Relaxed structures from a DFT study of OC(O)C(O)CC(O)O adsorbed on Cu(111)

They can include metastable forms and reference structures, such as a clean host or a free molecule. Learned potentials proposed many of the starting structures, and made any amorphous part.

A slab (C4Cu64O5), relaxed in rev-vdW-DF2 with the first 32 atoms held:
73
Lattice="10.2041 0 0 -5.102 8.837 0 0 0 22.5" pbc="T T F"
Cu 1.276 0.736 6
Cu 3.826 0.736 6
Cu 6.378 0.736 6
Cu 8.929 0.736 6
Cu 0 2.946 6
Cu 2.551 2.946 6
Cu 5.102 2.946 6
Cu 7.653 2.946 6
Cu -1.276 5.155 6
Cu 1.275 5.155 6
Cu 3.826 5.155 6
Cu 6.378 5.155 6
Cu -2.551 7.364 6
Cu 0 7.364 6
Cu 2.551 7.364 6
Cu 5.102 7.364 6
Cu 0 0 8.083
Cu 2.551 0 8.083
Cu 5.102 0 8.083
Cu 7.653 0 8.083
Cu -1.276 2.209 8.083
Cu 1.275 2.209 8.083
Cu 3.826 2.209 8.083
Cu 6.378 2.209 8.083
Cu -2.551 4.418 8.083
Cu 0 4.418 8.083
Cu 2.551 4.418 8.083
Cu 5.102 4.418 8.083
Cu -3.827 6.628 8.083
Cu -1.276 6.628 8.083
Cu 1.276 6.628 8.083
Cu 3.826 6.628 8.083
Cu 7.621 1.452 10.116
Cu -1.255 3.716 10.12
Cu 1.276 3.698 10.124
Cu 2.538 5.91 10.119
Cu 5.104 5.894 10.145
Cu -1.303 8.104 10.139
Cu -0.044 1.47 10.17
Cu 2.506 1.486 10.162
Cu 5.093 1.49 10.181
Cu 3.838 3.673 10.18
Cu 6.369 3.693 10.174
Cu -2.568 5.88 10.209
Cu -0.04 5.896 10.166
Cu -3.855 8.132 10.185
Cu 1.241 8.121 10.171
Cu 3.798 8.114 10.153
Cu 7.772 2.933 12.029
Cu 0.054 3.025 12.146
Cu 3.752 0.723 12.166
Cu 2.572 2.986 12.205
Cu 1.275 5.2 12.171
Cu 3.767 5.177 12.182
Cu 2.492 7.332 12.204
Cu -2.595 7.396 12.211
Cu -0.054 7.371 12.197
Cu 5.039 7.368 12.187
Cu 8.81 0.624 12.277
Cu 1.215 0.714 12.308
Cu 6.274 0.661 12.288
Cu 5.067 2.951 12.313
Cu -1.25 5.221 12.348
Cu 6.28 5.218 12.254
C 8.575 1.839 13.796
O 6.186 2.045 13.832
O 0.777 2.068 13.767
C 7.39 2.558 14.075
O 6.345 4.714 14.2
C 7.456 4.09 14.281
O -1.599 4.644 14.288
C -0.358 2.038 14.544
O -0.303 2.076 15.751

A slab (C4Cu64O5), relaxed in rev-vdW-DF2 with the first 32 atoms held:
73
Lattice="10.2041 0 0 -5.102 8.837 0 0 0 22.5" pbc="T T F"
Cu 1.276 0.736 6
Cu 3.826 0.736 6
Cu 6.378 0.736 6
Cu 8.929 0.736 6
Cu 0 2.946 6
Cu 2.551 2.946 6
Cu 5.102 2.946 6
Cu 7.653 2.946 6
Cu -1.276 5.155 6
Cu 1.275 5.155 6
Cu 3.826 5.155 6
Cu 6.378 5.155 6
Cu -2.551 7.364 6
Cu 0 7.364 6
Cu 2.551 7.364 6
Cu 5.102 7.364 6
Cu 0 0 8.083
Cu 2.551 0 8.083
Cu 5.102 0 8.083
Cu 7.653 0 8.083
Cu -1.276 2.209 8.083
Cu 1.275 2.209 8.083
Cu 3.826 2.209 8.083
Cu 6.378 2.209 8.083
Cu -2.551 4.418 8.083
Cu 0 4.418 8.083
Cu 2.551 4.418 8.083
Cu 5.102 4.418 8.083
Cu -3.827 6.628 8.083
Cu -1.276 6.628 8.083
Cu 1.276 6.628 8.083
Cu 3.826 6.628 8.083
Cu 2.539 1.473 10.139
Cu -1.271 3.692 10.135
Cu 6.326 3.702 10.115
Cu 2.524 5.907 10.126
Cu 5.072 5.909 10.128
Cu -0.022 1.48 10.164
Cu 5.092 1.481 10.169
Cu 7.628 1.492 10.166
Cu 1.249 3.681 10.168
Cu 3.827 3.673 10.178
Cu -2.547 5.882 10.164
Cu -0.021 5.894 10.16
Cu -3.836 8.074 10.169
Cu -1.309 8.086 10.183
Cu 1.255 8.141 10.163
Cu 3.81 8.137 10.181
Cu 7.566 3.061 12.068
Cu 6.265 5.166 12.132
Cu 1.292 0.71 12.163
Cu 3.781 0.707 12.185
Cu 2.548 2.931 12.206
Cu 1.302 5.165 12.207
Cu 3.766 5.155 12.183
Cu 0.012 7.362 12.191
Cu 2.525 7.364 12.204
Cu 5.031 7.386 12.225
Cu 6.349 0.708 12.279
Cu 8.903 0.734 12.27
Cu 0.078 2.939 12.253
Cu 5.033 2.935 12.312
Cu -1.16 5.149 12.294
Cu -2.515 7.351 12.305
O -1.093 2.174 13.796
C -2.168 4.327 13.776
O -3.5 6.351 13.751
O 5.989 1.878 13.902
C 8.102 2.968 14.146
C 7.112 5.26 14.493
C 6.938 2.217 14.811
O 6.738 5.104 15.633
O 6.913 1.908 15.971

A slab (C4Cu64O5), relaxed in rev-vdW-DF2 with the first 32 atoms held:
73
Lattice="10.2041 0 0 -5.102 8.837 0 0 0 22.5" pbc="T T F"
Cu 1.276 0.736 6
Cu 3.826 0.736 6
Cu 6.378 0.736 6
Cu 8.929 0.736 6
Cu 0 2.946 6
Cu 2.551 2.946 6
Cu 5.102 2.946 6
Cu 7.653 2.946 6
Cu -1.276 5.155 6
Cu 1.275 5.155 6
Cu 3.826 5.155 6
Cu 6.378 5.155 6
Cu -2.551 7.364 6
Cu 0 7.364 6
Cu 2.551 7.364 6
Cu 5.102 7.364 6
Cu 0 0 8.083
Cu 2.551 0 8.083
Cu 5.102 0 8.083
Cu 7.653 0 8.083
Cu -1.276 2.209 8.083
Cu 1.275 2.209 8.083
Cu 3.826 2.209 8.083
Cu 6.378 2.209 8.083
Cu -2.551 4.418 8.083
Cu 0 4.418 8.083
Cu 2.551 4.418 8.083
Cu 5.102 4.418 8.083
Cu -3.827 6.628 8.083
Cu -1.276 6.628 8.083
Cu 1.276 6.628 8.083
Cu 3.826 6.628 8.083
Cu -0.028 1.468 10.145
Cu 7.634 1.463 10.134
Cu -1.273 3.717 10.097
Cu 1.282 3.7 10.133
Cu 2.546 5.907 10.125
Cu -1.293 8.11 10.141
Cu 2.514 1.492 10.174
Cu 5.1 1.487 10.173
Cu 3.813 3.666 10.203
Cu 6.363 3.692 10.159
Cu -2.571 5.895 10.172
Cu -0.04 5.894 10.173
Cu 5.108 5.881 10.164
Cu -3.854 8.128 10.175
Cu 1.255 8.122 10.169
Cu 3.803 8.117 10.164
Cu -0.014 3.041 12.09
Cu 7.732 2.979 12.051
Cu 3.789 0.738 12.169
Cu 1.266 5.212 12.179
Cu 3.793 5.169 12.208
Cu 2.518 7.344 12.207
Cu 5.057 7.345 12.194
Cu -2.576 7.42 12.184
Cu -0.031 7.384 12.202
Cu 1.217 0.691 12.273
Cu 6.326 0.682 12.275
Cu 8.873 0.653 12.296
Cu 2.538 2.992 12.297
Cu 5.074 2.96 12.276
Cu -1.277 5.237 12.313
Cu 6.33 5.189 12.283
C 8.798 1.993 13.741
O 1.019 2.091 13.696
O 6.391 2.071 13.824
O -2.625 4.961 13.892
C 7.572 2.584 14.142
C -0.129 2.429 14.401
C 7.465 3.965 14.807
O -0.062 3.039 15.445
O 7.223 4.13 15.972

A slab (C4Cu64O5), relaxed in rev-vdW-DF2 with the first 32 atoms held:
73
Lattice="10.2041 0 0 -5.102 8.837 0 0 0 22.5" pbc="T T F"
Cu 1.276 0.736 6
Cu 3.826 0.736 6
Cu 6.378 0.736 6
Cu 8.929 0.736 6
Cu 0 2.946 6
Cu 2.551 2.946 6
Cu 5.102 2.946 6
Cu 7.653 2.946 6
Cu -1.276 5.155 6
Cu 1.275 5.155 6
Cu 3.826 5.155 6
Cu 6.378 5.155 6
Cu -2.551 7.364 6
Cu 0 7.364 6
Cu 2.551 7.364 6
Cu 5.102 7.364 6
Cu 0 0 8.083
Cu 2.551 0 8.083
Cu 5.102 0 8.083
Cu 7.653 0 8.083
Cu -1.276 2.209 8.083
Cu 1.275 2.209 8.083
Cu 3.826 2.209 8.083
Cu 6.378 2.209 8.083
Cu -2.551 4.418 8.083
Cu 0 4.418 8.083
Cu 2.551 4.418 8.083
Cu 5.102 4.418 8.083
Cu -3.827 6.628 8.083
Cu -1.276 6.628 8.083
Cu 1.276 6.628 8.083
Cu 3.826 6.628 8.083
Cu -0.017 1.489 10.127
Cu 7.641 1.494 10.13
Cu 5.079 5.894 10.138
Cu -1.316 8.111 10.141
Cu 1.283 8.12 10.112
Cu 2.535 1.467 10.163
Cu 5.063 1.47 10.16
Cu -1.312 3.715 10.185
Cu 1.246 3.722 10.169
Cu 3.819 3.663 10.178
Cu 6.35 3.664 10.173
Cu -2.563 5.903 10.169
Cu -0.02 5.908 10.164
Cu 2.522 5.898 10.17
Cu -3.842 8.098 10.166
Cu 3.784 8.095 10.176
Cu 6.428 0.74 12.13
Cu 0.034 7.466 12.069
Cu 1.201 0.749 12.21
Cu 8.934 0.737 12.182
Cu -0.031 2.944 12.205
Cu 2.488 2.945 12.194
Cu 7.666 2.962 12.239
Cu 3.833 5.129 12.183
Cu 6.325 5.14 12.168
Cu 5.063 7.353 12.205
Cu 3.679 0.739 12.306
Cu 5.024 2.94 12.29
Cu -1.304 5.148 12.272
Cu 1.257 5.127 12.278
Cu -2.667 7.367 12.261
Cu 2.577 7.357 12.31
O 6.018 1.967 13.751
O -1.46 6.619 13.802
C -0.385 8.767 13.782
O 1.647 6.296 13.89
C -0.452 7.409 14.158
C 5.654 0.859 14.487
C 0.712 6.653 14.812
O 6.078 0.684 15.608
O 0.756 6.351 15.974

A slab (C4Cu64O5), relaxed in rev-vdW-DF2 with the first 32 atoms held:
73
Lattice="10.2041 0 0 -5.102 8.837 0 0 0 22.5" pbc="T T F"
Cu 1.276 0.736 6
Cu 3.826 0.736 6
Cu 6.378 0.736 6
Cu 8.929 0.736 6
Cu 0 2.946 6
Cu 2.551 2.946 6
Cu 5.102 2.946 6
Cu 7.653 2.946 6
Cu -1.276 5.155 6
Cu 1.275 5.155 6
Cu 3.826 5.155 6
Cu 6.378 5.155 6
Cu -2.551 7.364 6
Cu 0 7.364 6
Cu 2.551 7.364 6
Cu 5.102 7.364 6
Cu 0 0 8.083
Cu 2.551 0 8.083
Cu 5.102 0 8.083
Cu 7.653 0 8.083
Cu -1.276 2.209 8.083
Cu 1.275 2.209 8.083
Cu 3.826 2.209 8.083
Cu 6.378 2.209 8.083
Cu -2.551 4.418 8.083
Cu 0 4.418 8.083
Cu 2.551 4.418 8.083
Cu 5.102 4.418 8.083
Cu -3.827 6.628 8.083
Cu -1.276 6.628 8.083
Cu 1.276 6.628 8.083
Cu 3.826 6.628 8.083
Cu 5.057 1.485 10.125
Cu 7.667 1.483 10.101
Cu -1.284 3.705 10.13
Cu 1.256 3.699 10.131
Cu 3.809 3.683 10.148
Cu -3.845 8.104 10.14
Cu -0.039 1.473 10.19
Cu 2.54 1.47 10.168
Cu 6.351 3.676 10.194
Cu -2.59 5.876 10.177
Cu -0.023 5.935 10.169
Cu 2.527 5.934 10.169
Cu 5.1 5.869 10.18
Cu -1.285 8.114 10.176
Cu 1.258 8.116 10.159
Cu 3.806 8.108 10.173
Cu 6.401 0.842 12.039
Cu 7.774 2.935 12.134
Cu 1.249 0.724 12.206
Cu 0.021 2.959 12.212
Cu 2.471 2.958 12.21
Cu -1.265 5.185 12.192
Cu 1.249 5.162 12.2
Cu 3.77 5.158 12.184
Cu 5.121 7.338 12.182
Cu -2.593 7.352 12.178
Cu 3.717 0.729 12.287
Cu 8.967 0.706 12.321
Cu 4.915 2.94 12.273
Cu 6.352 5.151 12.33
Cu 2.533 7.339 12.278
Cu -0.016 7.363 12.284
C 5.929 2.131 13.738
O -0.12 8.778 13.828
O 2.959 8.473 13.895
C 5.971 0.784 14.127
O 6.535 4.4 14.143
C 6.941 3.162 14.153
O 8.148 2.83 14.371
C 7.192 0.144 14.799
O 7.332 0.078 15.993
